Relaxed surfaces of PbGaBO4 (Pnma)

Miller indices refer to the conventional cell with roughly a = 7.1 Å, b = 5.9 Å, c = 8.3 Å. A slab's termination, or an adsorbate's site, needn't be the most stable one. Unless it was free, the lattice is the bulk crystal's, which may come from another functional.

A (101) slab (8 B, 8 Ga, 32 O and 8 Pb atoms), relaxed in r2SCAN:
56
Lattice="5.9021 0 0 0 10.8602 0 0 0 27.6487" pbc="T T F"
O 1.476 1.891 8.083
Pb 4.427 1.621 8.582
B 1.476 0.746 8.706
O 0.265 0.077 9.103
O 2.686 0.077 9.103
Pb 1.476 7.98 9.498
O 1.476 5.654 9.995
O 4.427 9.388 10.78
O 4.427 1.147 10.916
O 3.236 7.333 10.94
O 5.617 7.333 10.94
B 4.427 8.026 10.894
Ga 2.955 10.781 11.005
Ga 5.898 10.781 11.005
B 1.476 2.711 11.238
O 0.286 3.423 11.246
O 2.665 3.423 11.246
Ga 0.136 5.414 11.247
Ga 2.815 5.414 11.247
O 1.476 9.583 11.236
O 1.476 1.342 11.381
O 4.427 5.121 12.102
Pb 4.427 2.737 12.572
O 1.476 5.685 12.68
O 3.223 10.511 13.045
O 5.631 10.511 13.045
Pb 1.476 9.004 13.416
B 4.427 10.295 13.662
B 1.476 5.198 13.987
Pb 4.427 6.489 14.233
O 0.271 4.982 14.603
O 2.68 4.982 14.603
O 4.427 9.808 14.969
Pb 1.476 1.896 15.077
O 1.476 10.372 15.547
O 4.427 3.29 16.268
O 3.237 1.21 16.403
O 5.616 1.21 16.403
B 4.427 1.922 16.411
O 4.427 5.91 16.413
Ga 3.087 10.079 16.401
Ga 5.766 10.079 16.401
Ga 0.004 4.712 16.643
Ga 2.947 4.712 16.643
O 1.476 3.486 16.733
O 0.285 8.16 16.709
O 2.666 8.16 16.709
B 1.476 7.468 16.754
O 1.476 6.105 16.868
O 4.427 9.839 17.654
Pb 4.427 7.513 18.151
O 3.216 4.556 18.546
O 5.637 4.556 18.546
B 4.427 3.887 18.942
Pb 1.476 3.012 19.067
O 4.427 2.742 19.565

A (201) slab (16 B, 16 Ga, 64 O and 16 Pb atoms), relaxed in r2SCAN with the first 48 atoms held:
112
Lattice="5.9021 0 0 0 17.9117 0 0 0 27.9032" pbc="T T F"
O 1.476 1.199 11.572
Pb 1.476 8.092 11.647
B 1.476 11.72 11.679
B 1.476 2.562 11.766
O 0.28 3.246 11.876
O 2.671 3.246 11.876
O 0.28 11.331 12.251
O 2.671 11.331 12.251
Ga 0 5.18 12.367
Ga 2.951 5.18 12.367
Pb 4.427 12.883 12.372
Pb 1.476 15.389 12.362
O 3.231 16.942 12.483
O 5.622 16.942 12.483
O 3.231 7.115 12.859
O 5.622 7.115 12.859
B 4.427 7.798 12.968
Pb 4.427 2.268 13.088
B 4.427 16.552 13.055
O 4.427 9.161 13.162
O 4.427 4.588 13.392
O 1.476 9.209 13.723
O 1.476 4.963 13.811
Ga 0 10.36 13.995
Ga 2.951 10.36 13.995
O 4.427 15.758 14.18
O 4.427 11.512 14.268
O 1.476 16.133 14.599
O 1.476 11.559 14.829
Pb 1.476 0.541 14.903
B 1.476 4.169 14.936
B 1.476 12.923 15.023
O 0.28 13.606 15.132
O 2.671 13.606 15.132
O 0.28 3.779 15.508
O 2.671 3.779 15.508
Pb 4.427 5.332 15.629
Pb 1.476 7.838 15.619
Ga 0 15.541 15.624
Ga 2.951 15.541 15.624
O 3.231 9.39 15.74
O 5.622 9.39 15.74
O 3.231 17.475 16.115
O 5.622 17.475 16.115
B 4.427 0.247 16.225
B 4.427 9.001 16.312
Pb 4.427 12.629 16.344
O 4.427 1.61 16.419
O 1.476 6.637 6.973
O 4.427 8.334 7.055
Ga 0.081 7.638 7.608
Ga 2.87 7.638 7.608
O 1.476 13.393 8.006
O 1.476 8.934 8.07
O 1.476 2.744 8.342
Pb 1.476 15.848 8.338
B 1.476 10.288 8.379
O 0.274 10.906 8.568
O 2.677 10.906 8.568
B 1.476 1.465 8.733
O 0.272 0.783 8.959
O 2.679 0.783 8.959
Pb 4.427 2.317 9.052
Pb 1.476 4.968 9.111
Ga 0.139 12.842 9.148
Ga 2.812 12.842 9.148
O 3.235 6.764 9.232
O 5.618 6.764 9.232
O 3.239 14.702 9.422
O 5.614 14.702 9.422
B 4.427 15.379 9.621
B 4.427 6.319 9.791
Pb 4.427 10.006 9.778
O 4.427 12.254 9.868
O 4.427 16.69 9.945
O 1.476 16.723 10.446
O 1.476 12.555 10.568
O 4.427 5.444 10.829
Ga 2.954 17.879 10.778
Ga 5.899 17.879 10.778
O 4.427 1.161 10.967
O 1.476 5.769 11.323
O 4.427 14.925 16.599
O 1.476 1.644 16.909
O 1.476 15.277 17.013
Ga 0.003 2.792 17.318
Ga 2.948 2.792 17.318
O 4.427 8.145 17.374
O 4.427 4.008 17.495
B 1.476 14.136 17.813
O 1.476 4.018 18.049
O 1.476 8.464 17.966
O 0.316 13.498 18.188
O 2.635 13.498 18.188
B 1.476 5.357 18.337
Pb 1.476 11.063 18.429
O 0.288 6.041 18.495
O 2.663 6.041 18.495
Pb 1.476 0.209 18.801
Ga 3.067 7.989 18.818
Ga 5.786 7.989 18.818
O 3.218 1.858 18.97
O 5.635 1.858 18.97
B 4.427 1.103 19.12
O 4.427 17.718 19.322
O 3.224 9.83 19.428
O 5.63 9.83 19.428
Pb 4.427 14.137 19.409
Pb 4.427 5.002 19.646
B 4.427 10.551 19.578
O 4.427 11.873 19.742
O 4.427 7.331 19.909

A (100) slab (8 B, 8 Ga, 32 O and 8 Pb atoms), relaxed in r2SCAN:
56
Lattice="5.9021 0 0 0 8.2237 0 0 0 29.6733" pbc="T T F"
O 1.476 3.456 8.012
B 1.476 2.141 8.139
O 0.266 1.413 8.283
O 2.685 1.413 8.283
Pb 4.427 2.795 8.795
O 1.476 7.213 8.835
Ga 0.124 0.008 9.627
Ga 2.827 0.008 9.627
Pb 1.476 5.183 9.858
O 4.427 0.858 10.129
O 3.242 6.646 10.688
O 5.611 6.646 10.688
O 1.476 0.788 10.842
B 4.427 6.081 11.082
B 1.476 2.007 11.509
O 0.272 2.571 11.842
O 2.679 2.571 11.842
O 4.427 4.924 11.836
O 1.476 5.102 12.381
Pb 4.427 1.21 12.615
Ga 2.953 4.169 13.061
Ga 5.9 4.169 13.061
Pb 1.476 7.081 13.539
O 4.427 3.196 13.764
O 1.476 3.378 14.305
O 3.231 5.719 14.31
O 5.622 5.719 14.31
B 4.427 6.308 14.67
B 1.476 2.196 15.003
O 0.28 1.607 15.364
O 2.671 1.607 15.364
O 4.427 7.49 15.368
O 1.476 7.308 15.909
Pb 4.427 2.97 16.134
Ga 0.002 0.057 16.612
Ga 2.949 0.057 16.612
Pb 1.476 5.322 17.058
O 4.427 0.991 17.292
O 1.476 0.812 17.837
O 3.223 6.682 17.831
O 5.63 6.682 17.831
B 4.427 6.119 18.165
B 1.476 1.969 18.591
O 4.427 4.9 18.831
O 0.291 2.534 18.985
O 2.66 2.534 18.985
O 1.476 4.97 19.544
Pb 4.427 1.071 19.815
Ga 3.075 4.119 20.047
Ga 5.778 4.119 20.047
O 4.427 3.101 20.838
Pb 1.476 6.907 20.878
O 3.217 5.525 21.391
O 5.636 5.525 21.391
B 4.427 6.252 21.534
O 4.427 7.567 21.662

A (110) slab (12 B, 12 Ga, 48 O and 12 Pb atoms), relaxed in r2SCAN:
84
Lattice="8.2237 0 0 0 9.2276 0 0 0 28.6595" pbc="T T F"
Pb 5.224 8.5 7.821
O 7.283 7.728 7.929
O 4.971 3.09 8.232
O 6.334 1.1 8.268
Pb 7.208 5.498 8.517
O 3.25 6.124 8.603
B 5.986 2.318 8.782
B 1.973 6.616 8.896
O 1.752 7.99 8.917
Ga 3.99 4.433 9.037
Ga 0.031 8.897 8.966
O 0.879 1.284 9.285
O 0.982 5.755 9.265
O 6.685 2.771 9.91
Pb 2.921 0.691 10.037
O 2.755 3.485 10.006
O 5.423 7.926 10.13
O 5.239 5.19 10.198
O 7.468 9.052 10.693
Ga 0.07 2.031 10.815
B 2.049 4.247 10.908
Ga 4.291 6.547 11.04
B 6.17 8.723 10.98
O 0.813 3.807 11.327
O 2.662 5.344 11.508
O 3.15 7.961 11.559
Pb 5.355 3.267 11.801
O 1.627 1.205 11.88
O 5.63 9.193 12.155
Pb 1.167 6.941 12.29
O 7.327 2.277 12.461
O 6.699 4.888 12.709
O 5.015 6.576 12.826
B 2.191 1.643 13.058
Ga 0.052 3.743 13.225
Ga 4.064 8.464 13.166
B 6.141 5.968 13.351
O 3.369 1.089 13.51
O 1.607 2.648 13.801
Pb 7.09 0.445 13.913
O 0.973 5.241 13.922
O 2.565 7.613 14.137
O 6.677 6.439 14.523
Pb 2.978 4.379 14.747
O 5.085 8.81 14.737
O 5.719 2.176 14.858
O 7.481 3.734 15.15
B 2.029 8.084 15.309
Ga 4.164 1.081 15.434
Ga 8.176 5.588 15.493
B 6.303 3.181 15.601
O 0.903 7.476 15.834
O 2.587 9.164 15.951
O 3.215 2.547 16.198
Pb 5.279 7.111 16.369
O 1.518 4.859 16.504
O 5.739 3.619 16.779
Pb 1.243 1.557 16.858
O 7.262 6.091 17.101
O 6.774 8.708 17.152
O 4.925 1.017 17.332
Ga 0.179 7.505 17.62
B 2.058 5.328 17.68
B 6.16 0.577 17.751
Ga 4.182 2.793 17.844
O 3.356 5 17.967
O 1.311 6.126 18.53
O 1.127 8.861 18.461
Pb 7.033 4.133 18.622
O 6.867 1.339 18.654
O 2.573 2.053 18.75
O 4.991 3.539 19.374
O 5.094 8.296 19.395
Ga 8.101 0.391 19.622
Ga 4.143 5.154 19.694
O 5.864 6.061 19.742
B 6.085 7.436 19.763
B 1.874 2.506 19.877
O 7.362 7.928 20.057
Pb 3.097 8.553 20.143
O 0.859 1.734 20.428
O 2.222 3.724 20.392
O 3.171 6.324 20.731
Pb 1.112 5.552 20.838
